Relaxed structures: P63/mmc Nb2AlC(0001) on Fm-3m TaN(100)

6 cells of Nb2AlC(0001) on 5 of TaN(100), with [11-20] along [011]; the film is strained by +0.2% and −3.6% in the plane and +1.5% along its normal. The learned potential PET-MAD placed the film on the substrate, for up to three pairs of terminations. DFT then relaxed up to 6 Å on each side of the interface, with the rest of the substrate held and the rest of the film rigid, and the same atoms of each slab alone.

The interface (12 Al, 12 C, 30 N, 24 Nb and 30 Ta atoms), relaxed in r2SCAN+rVV10:
108
Lattice="3.1032 0 0 0 15.5158 0 0 0 40.32" pbc="T T F"
N 2.826 3.003 7.313
N 2.826 6.106 7.313
N 2.826 9.209 7.313
N 2.826 12.312 7.313
N 2.826 15.415 7.313
Ta 1.272 1.448 7.674
Ta 1.272 4.551 7.674
Ta 1.272 7.654 7.674
Ta 1.272 10.757 7.674
Ta 1.272 13.86 7.674
Ta 2.865 3.025 9.599
Ta 2.865 6.128 9.599
Ta 2.865 9.231 9.599
Ta 2.865 12.334 9.599
Ta 2.865 15.437 9.599
N 1.314 1.476 9.851
N 1.314 4.58 9.851
N 1.314 7.683 9.851
N 1.314 10.786 9.851
N 1.314 13.889 9.851
N 2.802 3.01 11.854
N 2.802 6.114 11.854
N 2.802 9.217 11.854
N 2.802 12.32 11.854
N 2.802 15.423 11.854
Ta 1.259 1.462 12.065
Ta 1.259 4.565 12.065
Ta 1.259 7.668 12.065
Ta 1.259 10.771 12.065
Ta 1.259 13.874 12.065
Ta 0.009 3.023 14.038
Ta 3.061 12.422 14.049
Ta 3.088 6.096 14.051
Ta 3.063 9.151 14.07
Ta 3.075 15.472 14.067
N 1.491 10.777 14.24
N 1.524 7.634 14.34
N 1.533 1.485 14.351
N 1.54 4.563 14.373
N 1.511 13.956 14.386
N 3.045 3.058 16.233
N 3.038 12.384 16.245
N 3.039 6.094 16.27
N 3.041 9.213 16.355
Ta 1.487 10.938 16.428
N 3.045 15.407 16.421
Ta 1.487 1.553 16.558
Ta 1.481 4.573 16.585
Ta 1.476 7.62 16.594
Ta 1.477 13.81 16.693
N 1.487 10.516 18.349
Ta 3.043 0.262 18.622
Ta 3.056 5.918 18.564
Ta 3.054 3.044 18.727
Ta 3.038 9.027 18.653
N 1.494 14.287 18.775
N 1.505 4.493 18.962
Ta 1.484 12.316 19.252
N 1.485 1.478 19.766
N 1.483 8.432 19.999
Nb 1.492 4.736 21.147
Nb 1.487 14.926 21.073
Nb 3.039 7.343 21.199
Nb 3.039 1.977 21.343
Nb 1.483 9.865 21.503
Nb 3.035 12.418 21.551
C 3.037 0.285 22.543
C 1.488 2.958 22.483
C 3.04 5.537 22.47
C 1.485 8.108 22.669
C 1.485 13.32 22.723
C 3.035 10.684 22.769
Nb 1.487 1.221 23.83
Nb 3.039 3.784 23.785
Nb 1.486 6.322 23.811
Nb 3.036 8.924 23.934
Nb 3.037 14.207 23.92
Nb 1.484 11.574 23.982
Al 3.036 2.042 26.146
Al 1.484 4.628 26.146
Al 3.036 7.213 26.146
Al 1.484 9.799 26.146
Al 3.036 12.385 26.146
Al 1.484 14.971 26.146
Nb 1.485 1.19 28.405
Nb 3.036 3.776 28.405
Nb 1.485 6.362 28.405
Nb 3.036 8.947 28.405
Nb 1.485 11.533 28.405
Nb 3.036 14.119 28.405
C 3.035 0.336 29.679
C 1.484 2.922 29.679
C 3.035 5.508 29.679
C 1.484 8.094 29.679
C 3.035 10.679 29.679
C 1.484 13.265 29.679
Nb 3.035 2.07 30.936
Nb 1.484 4.656 30.936
Nb 3.035 7.242 30.936
Nb 1.484 9.828 30.936
Nb 3.035 12.414 30.936
Nb 1.484 15 30.936
Al 1.488 1.229 33.181
Al 3.039 3.815 33.181
Al 1.488 6.401 33.181
Al 3.039 8.987 33.181
Al 1.488 11.573 33.181
Al 3.039 14.159 33.181

The strained slab of P63/mmc Nb2AlC(0001) alone (12 Al, 12 C and 24 Nb atoms), relaxed in r2SCAN+rVV10:
48
Lattice="3.1032 0 0 0 15.5158 0 0 0 25.6" pbc="T T F"
Nb 2.892 2.121 6.881
Nb 1.341 4.707 6.881
Nb 2.892 7.293 6.881
Nb 1.341 9.879 6.881
Nb 2.892 12.465 6.881
Nb 1.341 15.051 6.881
C 2.892 0.374 8.101
C 1.341 2.96 8.101
C 2.892 5.546 8.101
C 1.341 8.132 8.101
C 2.892 10.718 8.101
C 1.341 13.304 8.101
Nb 1.341 1.216 9.383
Nb 2.892 3.801 9.383
Nb 1.341 6.387 9.383
Nb 2.892 8.973 9.383
Nb 1.341 11.559 9.383
Nb 2.892 14.145 9.383
Al 2.892 2.053 11.655
Al 1.34 4.639 11.655
Al 2.892 7.225 11.655
Al 1.34 9.811 11.655
Al 2.892 12.397 11.655
Al 1.34 14.983 11.655
Nb 1.341 1.201 13.915
Nb 2.892 3.787 13.915
Nb 1.341 6.373 13.915
Nb 2.892 8.959 13.915
Nb 1.341 11.545 13.915
Nb 2.892 14.131 13.915
C 2.891 0.347 15.189
C 1.34 2.933 15.189
C 2.891 5.519 15.189
C 1.34 8.105 15.189
C 2.891 10.691 15.189
C 1.34 13.277 15.189
Nb 2.891 2.081 16.446
Nb 1.34 4.667 16.446
Nb 2.891 7.253 16.446
Nb 1.34 9.839 16.446
Nb 2.891 12.425 16.446
Nb 1.34 15.011 16.446
Al 1.344 1.24 18.69
Al 2.895 3.826 18.69
Al 1.344 6.412 18.69
Al 2.895 8.998 18.69
Al 1.344 11.584 18.69
Al 2.895 14.17 18.69
